Relaxed surfaces of Co2AlSi2 (P3m1)

Miller indices refer to the conventional cell with roughly a = 3.8 Å, c = 4.7 Å. A slab's termination, or an adsorbate's site, needn't be the most stable one. Unless it was free, the lattice is the bulk crystal's, which may come from another functional.

A (0001) slab (3 Al, 6 Co and 6 Si atoms), relaxed in r2SCAN with the first 5 atoms held:
15
Lattice="3.8201 0 0 -1.91 3.3083 0 0 0 26.9326" pbc="T T F"
Al 0 2.206 11.771
Co 1.91 1.103 12.789
Si 0 0 13.444
Co 0 2.206 14.196
Si 1.91 1.103 15.162
Al 0 2.206 6.992
Co 1.91 1.103 8.027
Si 0 0 8.537
Co 0 2.206 9.449
Si 1.91 1.103 10.378
Al 0 2.206 16.545
Co 1.91 1.103 17.529
Si 0 0 18.238
Co 0 2.206 19.03
Si 1.91 1.103 19.815

A (01-11) slab (6 Al, 12 Co and 12 Si atoms), relaxed in r2SCAN with the first 12 atoms held:
30
Lattice="3.8201 0 0 -1.91 5.7975 0 0 0 29.2911" pbc="T T F"
Si 1.91 4.536 11.414
Al 0 1.122 12.444
Co 1.91 2.588 12.768
Si 0 3.755 13.3
Co 1.91 5.002 13.776
Si 1.91 0.626 14.131
Al 1.91 3.01 15.16
Co 0 4.475 15.485
Si 1.91 5.643 16.017
Co 1.91 1.092 16.493
Si 0 2.514 16.848
Al 0 4.898 17.877
Al 1.91 3.23 7.077
Co 0 4.619 7.428
Si 0 0.052 7.791
Co 1.91 1.23 8.362
Si 0 2.633 8.658
Al 0 5.034 9.732
Co 0 0.709 10.066
Si 1.91 1.873 10.564
Co 0 3.118 11.072
Co 0 0.564 18.196
Si 1.91 1.73 18.76
Co 0 2.969 19.198
Si 1.91 4.388 19.544
Al 0 1.015 20.586
Co 1.91 2.456 20.966
Si 0 3.58 21.516
Co 1.91 4.84 21.817
Si 1.91 0.336 22.04

A (11-20) slab (6 Al, 12 Co and 12 Si atoms), relaxed in r2SCAN:
30
Lattice="4.7609 0 0 0 6.6166 0 0 0 23.5702" pbc="T T F"
Al 3.08 4.428 6.939
Co 4.122 2.168 6.993
Si 1.697 2.294 7.034
Si 0.063 6.601 7.024
Co 0.707 4.412 7.093
Al 3.062 1.101 8.859
Si 4.726 3.295 8.9
Si 1.687 5.512 8.883
Co 0.722 1.088 8.971
Co 4.055 5.519 8.954
Si 1.688 2.194 10.825
Co 4.066 2.203 10.82
Co 0.703 4.407 10.831
Al 3.037 4.408 10.827
Si 4.715 6.611 10.838
Co 0.703 1.098 12.74
Al 3.037 1.099 12.743
Si 4.715 3.302 12.732
Si 1.688 5.503 12.745
Co 4.066 5.511 12.75
Co 4.055 2.21 14.616
Co 0.722 4.397 14.599
Si 1.687 2.204 14.687
Al 3.062 4.41 14.711
Si 4.726 6.603 14.67
Co 0.707 1.104 16.477
Si 0.063 3.293 16.546
Si 1.697 5.602 16.536
Al 3.08 1.12 16.631
Co 4.122 5.476 16.577

A (10-10) slab (5 Al, 10 Co and 10 Si atoms), relaxed in r2SCAN with the first 12 atoms held:
25
Lattice="3.8201 0 0 0 4.7609 0 0 0 29.4586" pbc="T T F"
Co 0 0.727 11.421
Al 0 3.062 11.421
Si 1.91 1.692 12.524
Co 1.91 4.08 12.524
Si 0 4.735 13.627
Co 1.91 0.727 14.729
Al 1.91 3.062 14.729
Si 0 1.692 15.832
Co 0 4.08 15.832
Si 1.91 4.735 16.935
Co 0 0.727 18.038
Al 0 3.062 18.038
Si 0 0.402 7.081
Co 1.91 0.717 8.122
Al 1.91 3.063 8.073
Si 0 1.706 9.249
Co 0 4.065 9.191
Si 1.91 4.711 10.298
Co 1.91 4.082 19.138
Si 1.91 1.699 19.169
Si 0 4.718 20.237
Co 1.91 0.732 21.338
Al 1.91 3.089 21.394
Si 0 1.663 22.285
Co 0 4.08 22.385

A (01-12) slab (6 Al, 12 Co and 12 Si atoms), relaxed in r2SCAN with the first 10 atoms held:
30
Lattice="3.8201 0 0 0 8.1514 0 0 0 23.8635" pbc="T T F"
Co 0 1.393 10.874
Si 1.91 5.464 10.881
Si 1.91 2.671 10.987
Co 0 4.005 11.02
Al 1.91 8.054 11.057
Co 1.91 4.078 12.807
Si 0 8.149 12.813
Si 0 5.356 12.919
Al 0 2.588 12.989
Co 1.91 6.69 12.952
Si 1.91 0.017 7.057
Al 1.91 2.7 7.118
Co 0 4.198 7.09
Si 1.91 5.463 7.054
Co 0 6.799 7.195
Si 0 2.768 8.897
Co 1.91 6.853 8.988
Si 0 8.142 9.014
Co 1.91 1.325 9.104
Al 0 5.374 9.123
Si 1.91 2.66 14.74
Co 0 6.772 14.731
Co 0 1.205 14.862
Al 1.91 5.277 14.929
Si 1.91 8.024 14.939
Co 1.91 1.361 16.626
Si 0 5.246 16.617
Co 1.91 3.865 16.757
Si 0 2.548 16.889
Al 0 7.949 16.921

A (02-21) slab (7 Al, 14 Co and 14 Si atoms), relaxed in r2SCAN with the first 12 atoms held:
35
Lattice="3.8201 0 0 -1.91 10.0801 0 0 0 24.9147" pbc="T T F"
Co 0 2.134 10.93
Co 1.91 5.664 10.871
Si 1.91 3.408 11.655
Si 0 6.645 11.698
Al 1.91 9.923 11.726
Co 1.91 1.167 12.433
Co 1.91 7.717 12.492
Si 0 8.991 13.217
Si 0 2.148 13.26
Al 1.91 5.426 13.288
Co 0 6.75 13.996
Co 1.91 3.22 14.055
Si 0 0.418 6.963
Al 1.91 3.338 7.13
Co 1.91 1.055 7.842
Co 0 4.575 7.852
Si 1.91 5.671 8.514
Si 0 2.366 8.55
Al 0 8.825 8.566
Co 0 0.061 9.299
Co 0 6.637 9.379
Si 1.91 1.016 10.138
Si 1.91 7.899 10.07
Al 0 4.357 10.192
Al 1.91 0.941 14.848
Si 0 4.498 14.76
Si 1.91 7.735 14.808
Co 0 2.23 15.603
Co 0 8.82 15.588
Si 1.91 10.019 16.205
Si 1.91 3.155 16.443
Al 0 6.579 16.438
Co 1.91 7.819 17.038
Co 0 4.306 17.05
Si 1.91 5.482 17.579
